Relaxed crystal structures

Na2La2Ti3O10 (I4/mmm), relaxed in PBE:
{"group": "I4/mmm", "cell": {"a": 3.867, "c": 28.865}, "sites": [["Na", "4e", 0, 0, 0.2883], ["La", "4e", 0, 0, 0.4248], ["Ti", "2a", 0, 0, 0], ["Ti", "4e", 0, 0, 0.1479], ["O", "4c", 0, 0.5, 0], ["O", "4e", 0, 0, 0.0672], ["O", "4e", 0, 0, 0.2085], ["O", "8g", 0, 0.5, 0.1334]]}

La2MgTiO6 (P21/c), relaxed in PBE:
{"group": "P2_1/n", "cell": {"a": 5.583, "b": 5.655, "c": 7.922, "beta": 90.1}, "sites": [["La", "4e", 0.9916, 0.0389, 0.2493], ["Mg", "2c", 0, 0.5, 0], ["Ti", "2b", 0.5, 0, 0], ["O", "4e", 0.0828, 0.4779, 0.2577], ["O", "4e", 0.7033, 0.2816, 0.0455], ["O", "4e", 0.7198, 0.2962, 0.4572]]}

LaTiTaO6 (P312), relaxed in PBE:
{"group": "P312", "cell": {"a": 5.247, "c": 5.199}, "sites": [["La", "1a", 0, 0, 0], ["Ti", "1d", "1/3", "2/3", 0.5], ["Ta", "1f", "2/3", "1/3", 0.5], ["O", "6l", 0.3707, 0.9971, 0.2891]]}

LaTiTaO6 (C2), relaxed in PBE:
{"group": "C2", "cell": {"a": 11.319, "b": 8.935, "c": 5.294, "beta": 114.91}, "sites": [["La", "2b", 0, 0.203, 0.5], ["La", "2a", 0, 0.8127, 0], ["Ti", "4c", 0.2365, 0.4255, 0.2062], ["Ta", "4c", 0.2346, 0.5897, 0.7042], ["O", "4c", 0.146, 0.2653, 0.2812], ["O", "4c", 0.1419, 0.7544, 0.7765], ["O", "4c", 0.1424, 0.4275, 0.7991], ["O", "4c", 0.1419, 0.5856, 0.2937], ["O", "4c", 0.1412, 0.0513, 0.8931], ["O", "4c", 0.1404, 0.9655, 0.3942]]}

CaLa2TiO6 (P21/c), relaxed in PBE:
{"group": "P2_1/n", "cell": {"a": 5.697, "b": 5.918, "c": 8.203, "beta": 90.27}, "sites": [["La", "4e", 0.9853, 0.0524, 0.2475], ["Ca", "2c", 0, 0.5, 0], ["Ti", "2b", 0.5, 0, 0], ["O", "4e", 0.1107, 0.4541, 0.2713], ["O", "4e", 0.6778, 0.2797, 0.0653], ["O", "4e", 0.7192, 0.3187, 0.4471]]}

La2ZnTiO6 (P21/c), relaxed in PBE:
{"group": "P2_1/n", "cell": {"a": 5.592, "b": 5.712, "c": 7.943, "beta": 90.03}, "sites": [["La", "4e", 0.9901, 0.0461, 0.2491], ["Zn", "2c", 0, 0.5, 0], ["Ti", "2b", 0.5, 0, 0], ["O", "4e", 0.0875, 0.4741, 0.2596], ["O", "4e", 0.696, 0.283, 0.0485], ["O", "4e", 0.7175, 0.3032, 0.4555]]}

LaTiTaO6 (P-31c), relaxed in PBE:
{"group": "P-31c", "cell": {"a": 5.247, "c": 10.396}, "sites": [["La", "2b", 0, 0, 0], ["Ti", "2c", "1/3", "2/3", 0.25], ["Ta", "2d", "2/3", "1/3", 0.25], ["O", "12i", 0.3706, 0.997, 0.1445]]}

LaTiTaO6 (C2/c), relaxed in PBE:
{"group": "C2/c", "cell": {"a": 11.639, "b": 9.114, "c": 5.247, "beta": 116.48}, "sites": [["La", "4c", 0.25, 0.25, 0], ["Ti", "4e", 0, 0.0677, 0.25], ["Ta", "4e", 0, 0.403, 0.25], ["O", "8f", 0.1028, 0.0662, 0.0361], ["O", "8f", 0.1058, 0.4363, 0.042], ["O", "8f", 0.1071, 0.2473, 0.4856]]}
